Relaxed surfaces of GeNbSb (P4/nmm)

Miller indices refer to the conventional cell with roughly a = 3.7 Å, c = 8.2 Å. A slab's termination, or an adsorbate's site, needn't be the most stable one. Unless it was free, the lattice is the bulk crystal's, which may come from another functional.

A (001) slab (4 Ge, 4 Nb and 4 Sb atoms), relaxed in r2SCAN+rVV10:
12
Lattice="3.7181 0 0 0 3.7181 0 0 0 29.3595" pbc="T T F"
Sb 2.789 2.789 7.341
Nb 0.93 0.93 8.565
Ge 2.789 0.93 10.563
Ge 0.93 2.789 10.563
Nb 2.789 2.789 12.589
Sb 0.93 0.93 13.757
Sb 2.789 2.789 15.603
Nb 0.93 0.93 16.771
Ge 2.789 0.93 18.797
Ge 0.93 2.789 18.797
Nb 2.789 2.789 20.795
Sb 0.93 0.93 22.019
